Relaxed point defects in RbSnBr3 (Pna21)

Each is one defect in a periodic cell, named by the atoms that it adds and removes. Nearby atoms may have rearranged, and its site needn't be the most stable one. Unless it was free, the lattice is the bulk crystal's, which may come from another functional.

One interstitial H atom (Br36HRb12Sn12, charge +1), loosely relaxed in r2SCAN+rVV10:
61
Lattice="-8.3626 7.5915 0 0 0 11.3193 8.3626 15.183 0" pbc="T T T"
Sn -0.046 3.681 0.031
H -4.192 11.298 0.031
Sn -4.249 7.534 0.095
Sn 0.198 11.388 0.132
Sn 4.271 15.228 0.116
Sn -3.985 15.265 0.1
Sn 0.066 18.939 0.088
Br -1.694 6.339 0.537
Br -5.436 12.386 0.515
Br 2.593 12.718 0.605
Br 6.659 13.849 0.594
Br -1.588 13.935 0.619
Br 2.603 20.32 0.584
Br -0.15 3.045 2.784
Br -4.342 8.347 2.833
Br -0.093 18.288 2.848
Rb -3.434 4.068 2.9
Rb -7.653 7.3 2.877
Rb 0.711 7.404 2.91
Br 4.078 8.266 2.875
Br -0.048 10.731 2.91
Rb 4.943 11.612 2.931
Rb 0.765 14.955 2.946
Br 4.076 15.918 2.861
Rb -3.321 11.667 3.156
Br 2.554 5.241 5.192
Br -1.555 6.182 5.181
Br 2.644 12.777 5.218
Br 6.811 13.777 5.211
Br 2.629 20.362 5.199
Br -1.487 13.803 5.293
Sn -0.1 3.802 5.69
Sn -4.256 7.535 5.725
Sn 4.162 7.566 5.791
Sn 0.02 11.434 5.811
Sn 4.129 15.147 5.758
Sn -0.043 19.014 5.754
Br -2.556 2.464 6.199
Br -6.747 8.867 6.154
Br -2.446 10 6.249
Br 1.672 16.522 6.228
Br -2.507 17.622 6.229
Br 1.707 8.932 6.277
Rb -5.003 11.105 8.237
Rb 7.598 15.416 8.439
Br 0.062 4.425 8.476
Br -4.048 6.878 8.512
Rb -0.695 7.777 8.472
Rb 3.501 11.136 8.508
Br -3.992 14.401 8.541
Br 4.286 14.495 8.539
Rb -0.685 15.448 8.519
Rb 3.453 18.706 8.504
Br 0.139 19.691 8.527
Br 0.205 12.123 8.588
Br -6.935 8.93 10.823
Br -2.542 2.446 10.852
Br 1.525 8.964 10.892
Br -2.891 10.297 10.872
Br 1.554 16.616 10.876
Br -2.588 17.616 10.863

One interstitial H atom (Br36HRb12Sn12, charge -1), relaxed in r2SCAN+rVV10:
61
Lattice="-8.3626 7.5915 0 0 0 11.3193 8.3626 15.183 0" pbc="T T T"
Sn -4.161 7.614 0.026
Sn -4.157 15.128 0.032
Sn 0.045 3.691 0.072
Sn -0.069 11.206 0.158
Br 6.84 13.883 0.388
Br 2.54 20.281 0.392
Br 2.459 4.985 0.622
Br -1.656 6.22 0.635
Br 2.344 12.688 0.626
Br -1.672 13.771 0.648
Br 0.033 18.567 2.504
Rb 5.008 11.756 2.646
Br -0.124 2.87 2.793
Rb -3.441 3.888 2.769
Br -4.434 8.441 2.773
Rb 0.612 15.172 2.842
Br 4.021 15.708 2.794
Rb -7.618 7.104 2.858
Rb 0.799 7.262 2.917
Br -0.42 10.446 2.859
Br 4.051 8.335 2.995
Rb -3.575 11.833 3.125
H -1.926 17.568 4.828
Br -5.652 5.149 5.022
Br -1.591 6.058 5.06
Br 6.725 13.606 5.168
Br 2.372 5.25 5.332
Br 2.924 12.259 5.314
Br -1.723 14.293 5.349
Sn 0.061 3.785 5.644
Sn -4.239 7.47 5.648
Sn -3.317 16.48 5.55
Sn 0.018 11.281 5.698
Sn 4.095 14.957 5.745
Sn -0.231 18.809 5.795
Br 5.691 17.36 6.046
Br 1.281 8.96 6.132
Br -6.686 8.856 6.205
Br -2.533 10.099 6.183
Br 1.581 16.324 6.311
Br -1.892 17.937 7.784
Br 0.723 20.284 8.235
Rb 3.566 18.636 8.329
Br -3.996 6.8 8.443
Rb -4.953 11.289 8.405
Rb 7.535 15.619 8.442
Br 0.009 4.432 8.479
Rb -0.795 7.818 8.533
Br 0.043 11.743 8.528
Br 4.351 14.217 8.48
Br -4.048 14.665 8.629
Rb 3.284 10.833 8.672
Rb -0.576 15.007 8.76
Br -6.776 8.957 10.708
Br -2.738 9.99 10.735
Br 1.682 16.576 10.751
Br 5.622 17.504 10.829
Br 1.44 8.839 10.967
Sn 0.09 19.067 11.035
Br -2.752 17.513 11.148
Sn 4.184 15.131 11.316

One interstitial H atom (Br36HRb12Sn12, atomic moments summing to 0.5 μB), relaxed in r2SCAN+rVV10:
61
Lattice="-8.3626 7.5915 0 0 0 11.3193 8.3626 15.183 0" pbc="T T T"
Sn -0.047 4.246 0.048
Sn -4.469 7.678 0.009
H -3.861 11.385 0.045
Sn 0.149 11.216 0.147
Sn -3.962 15.2 0.088
Sn 4.189 15.235 0.072
Sn 0.014 18.983 0.082
Br -5.084 12.233 0.474
Br -1.843 6.404 0.61
Br 2.478 12.576 0.586
Br -1.53 13.831 0.647
Br 6.751 13.793 0.553
Br 2.468 20.362 0.649
Rb -3.459 4.06 2.843
Rb 0.773 7.165 2.78
Rb -7.759 7.485 2.848
Br 4.062 8.306 2.846
Br -4.464 8.437 2.806
Br -0.135 3.264 2.869
Br 0.012 10.501 2.935
Rb 4.889 11.695 2.883
Rb 0.792 14.958 2.894
Br 4.077 15.9 2.926
Br -0.207 18.252 2.866
Rb -3.19 11.594 3.222
Br -1.563 6.212 5.134
Br 2.57 20.377 5.119
Br 2.621 5.189 5.16
Br 2.6 12.774 5.237
Br 6.803 13.775 5.196
Br -1.432 13.796 5.26
Sn -0.069 3.868 5.676
Sn -4.295 7.557 5.677
Sn -0.037 19.017 5.745
Sn 0.053 11.37 5.798
Sn -4.175 15.15 5.781
Sn 4.168 15.192 5.752
Br -2.552 2.458 6.238
Br -6.785 8.862 6.184
Br 1.691 16.556 6.248
Br -2.521 10.007 6.259
Br -2.526 17.607 6.301
Br 1.716 8.881 6.357
Rb -5.054 11.045 8.321
Br 0.121 4.671 8.503
Br -4.141 6.865 8.464
Rb -0.81 7.896 8.51
Rb 3.464 11.143 8.544
Br -3.919 14.323 8.513
Rb -0.641 15.392 8.514
Br 0.199 19.762 8.529
Br 0.174 12.046 8.587
Br 4.31 14.488 8.564
Rb 7.602 15.502 8.593
Rb 3.463 18.683 8.575
Br -2.687 9.983 10.679
Br 1.602 8.835 10.843
Br -2.592 17.547 10.793
Br -6.911 9.122 10.857
Br 1.583 16.549 10.887
Br 5.638 17.511 10.95
